Relaxed structures from a DFT study of CNC(CH3)NC adsorbed on Ni(111)

They can include metastable forms and reference structures, such as a clean host or a free molecule. Learned potentials proposed many of the starting structures, and made any amorphous part.

A slab (C4H3N2Ni64, net moment 37.3 μB), relaxed in rev-vdW-DF2 with the first 32 atoms held:
73
Lattice="9.8909 0 0 -4.9455 8.5658 0 0 0 25" pbc="T T F"
Ni 0 0 6
Ni 2.473 0 6
Ni 4.946 0 6
Ni 7.418 0 6
Ni -1.236 2.141 6
Ni 1.236 2.141 6
Ni 3.709 2.141 6
Ni 6.182 2.141 6
Ni -2.473 4.283 6
Ni 0 4.283 6
Ni 2.473 4.283 6
Ni 4.946 4.283 6
Ni -3.709 6.424 6
Ni -1.236 6.424 6
Ni 1.236 6.424 6
Ni 3.709 6.424 6
Ni 0 1.428 8.019
Ni 2.473 1.428 8.019
Ni 4.946 1.428 8.019
Ni 7.418 1.428 8.019
Ni -1.236 3.569 8.019
Ni 1.236 3.569 8.019
Ni 3.709 3.569 8.019
Ni 6.182 3.569 8.019
Ni -2.473 5.71 8.019
Ni 0 5.71 8.019
Ni 2.473 5.71 8.019
Ni 4.946 5.71 8.019
Ni -3.709 7.852 8.019
Ni -1.236 7.852 8.019
Ni 1.236 7.852 8.019
Ni 3.709 7.852 8.019
Ni 1.249 0.715 10.019
Ni 3.714 0.712 10.024
Ni 6.187 0.713 10.023
Ni 8.652 0.716 10.019
Ni 0.005 2.846 10.044
Ni 2.47 2.85 10.046
Ni 4.951 2.858 10.03
Ni 7.432 2.85 10.047
Ni -1.232 4.991 10.031
Ni 1.244 4.991 10.032
Ni 3.714 4.999 10.044
Ni 6.187 4.999 10.044
Ni -2.48 7.131 10.04
Ni 0.006 7.133 10.031
Ni 2.49 7.133 10.04
Ni 4.951 7.126 10.009
Ni 0.01 0.003 12.018
Ni 7.375 0.001 12.011
Ni 3.715 2.138 12.029
Ni 6.19 2.14 12.028
Ni -2.463 4.281 12.031
Ni 0.007 4.309 12.033
Ni 2.478 4.28 12.034
Ni 4.953 4.252 12.031
Ni -1.23 6.418 12.029
Ni 1.247 6.42 12.031
Ni -2.413 8.563 12.01
Ni 0.008 8.563 12.026
Ni -1.227 2.141 12.139
Ni 1.247 2.143 12.138
Ni -3.702 6.421 12.133
Ni 3.718 6.42 12.131
C 0.012 1.378 13.348
C 4.949 7.195 13.344
N 0.019 1.182 14.62
N 4.952 7.388 14.614
C 0.016 0.002 15.259
C 4.939 8.559 16.751
H 0.362 0.946 17.145
H -4.356 7.723 17.137
H 3.904 8.417 17.104

A slab (C4H3N2Ni64, net moment 37.3 μB), relaxed in rev-vdW-DF2 with the first 32 atoms held:
73
Lattice="9.8909 0 0 -4.9455 8.5658 0 0 0 25" pbc="T T F"
Ni 0 0 6
Ni 2.473 0 6
Ni 4.946 0 6
Ni 7.418 0 6
Ni -1.236 2.141 6
Ni 1.236 2.141 6
Ni 3.709 2.141 6
Ni 6.182 2.141 6
Ni -2.473 4.283 6
Ni 0 4.283 6
Ni 2.473 4.283 6
Ni 4.946 4.283 6
Ni -3.709 6.424 6
Ni -1.236 6.424 6
Ni 1.236 6.424 6
Ni 3.709 6.424 6
Ni 0 1.428 8.019
Ni 2.473 1.428 8.019
Ni 4.946 1.428 8.019
Ni 7.418 1.428 8.019
Ni -1.236 3.569 8.019
Ni 1.236 3.569 8.019
Ni 3.709 3.569 8.019
Ni 6.182 3.569 8.019
Ni -2.473 5.71 8.019
Ni 0 5.71 8.019
Ni 2.473 5.71 8.019
Ni 4.946 5.71 8.019
Ni -3.709 7.852 8.019
Ni -1.236 7.852 8.019
Ni 1.236 7.852 8.019
Ni 3.709 7.852 8.019
Ni 1.242 0.709 10.03
Ni 3.717 0.712 10.03
Ni 6.189 0.714 10.03
Ni 8.662 0.717 10.043
Ni -0.003 2.85 10.039
Ni 7.422 2.85 10.021
Ni 2.481 2.853 10.031
Ni 4.961 2.859 10.044
Ni -1.24 4.987 10.036
Ni 1.239 4.992 10.028
Ni 3.716 4.995 10.029
Ni 6.183 4.993 10.02
Ni -2.473 7.127 10.04
Ni 0.002 7.133 10.028
Ni 2.481 7.138 10.027
Ni 4.956 7.133 10.043
Ni 0.019 0.001 12.032
Ni 2.486 0 12.03
Ni 1.253 2.135 12.028
Ni 3.72 2.137 12.026
Ni 0.032 4.29 12.021
Ni 2.474 4.277 12.027
Ni -1.204 6.431 12.021
Ni 1.244 6.421 12.027
Ni 3.694 6.436 12.025
Ni 2.484 8.535 12.026
Ni 0.004 8.557 12.027
Ni -1.206 2.132 12.127
Ni 6.19 2.094 12.09
Ni 4.916 4.298 12.088
Ni 7.42 4.275 12.105
Ni -3.695 6.439 12.125
C 6.124 5.049 13.35
C 7.443 2.768 13.351
N 7.279 2.843 14.624
N 6.107 4.872 14.623
C 6.66 3.839 15.278
C 6.534 3.769 16.761
H 5.574 3.298 17.03
H 7.34 3.161 17.186
H 6.54 4.777 17.193

A slab (C4H3N2Ni64, net moment 37.5 μB), relaxed in rev-vdW-DF2 with the first 32 atoms held:
73
Lattice="9.8909 0 0 -4.9455 8.5658 0 0 0 25" pbc="T T F"
Ni 0 0 6
Ni 2.473 0 6
Ni 4.946 0 6
Ni 7.418 0 6
Ni -1.236 2.141 6
Ni 1.236 2.141 6
Ni 3.709 2.141 6
Ni 6.182 2.141 6
Ni -2.473 4.283 6
Ni 0 4.283 6
Ni 2.473 4.283 6
Ni 4.946 4.283 6
Ni -3.709 6.424 6
Ni -1.236 6.424 6
Ni 1.236 6.424 6
Ni 3.709 6.424 6
Ni 0 1.428 8.019
Ni 2.473 1.428 8.019
Ni 4.946 1.428 8.019
Ni 7.418 1.428 8.019
Ni -1.236 3.569 8.019
Ni 1.236 3.569 8.019
Ni 3.709 3.569 8.019
Ni 6.182 3.569 8.019
Ni -2.473 5.71 8.019
Ni 0 5.71 8.019
Ni 2.473 5.71 8.019
Ni 4.946 5.71 8.019
Ni -3.709 7.852 8.019
Ni -1.236 7.852 8.019
Ni 1.236 7.852 8.019
Ni 3.709 7.852 8.019
Ni 1.245 0.711 10.034
Ni 3.719 0.713 10.03
Ni 6.183 0.708 10.03
Ni 8.661 0.714 10.027
Ni 0.011 2.849 10.043
Ni 2.474 2.846 10.034
Ni 4.947 2.847 10.031
Ni 7.425 2.853 10.03
Ni -1.23 5.001 10.041
Ni 1.238 4.99 10.031
Ni 3.714 4.989 10.031
Ni 6.19 4.994 10.028
Ni -2.465 7.137 10.034
Ni 0.001 7.133 10.033
Ni 2.476 7.135 10.03
Ni 4.956 7.138 10.027
Ni -1.235 2.138 12.029
Ni 6.185 2.133 12.019
Ni -2.468 4.276 12.029
Ni 0.001 4.275 12.027
Ni 2.478 4.306 12.029
Ni 4.959 4.279 12.024
Ni 1.27 6.402 12.029
Ni 3.72 6.418 12.027
Ni 6.168 6.409 12.021
Ni 4.932 8.549 12.02
Ni 2.487 8.562 12.024
Ni 2.493 -0.001 12.112
Ni 1.229 2.137 12.124
Ni 3.719 2.178 12.096
Ni -1.233 6.404 12.127
Ni 0.047 8.54 12.092
C 2.464 1.504 13.359
C -1.157 7.791 13.357
N 2.635 1.431 14.631
N -1.132 7.972 14.63
C 3.266 0.442 15.285
C 3.41 0.525 16.765
H 4.334 1.073 17.017
H 2.567 1.074 17.202
H -1.459 8.088 17.2
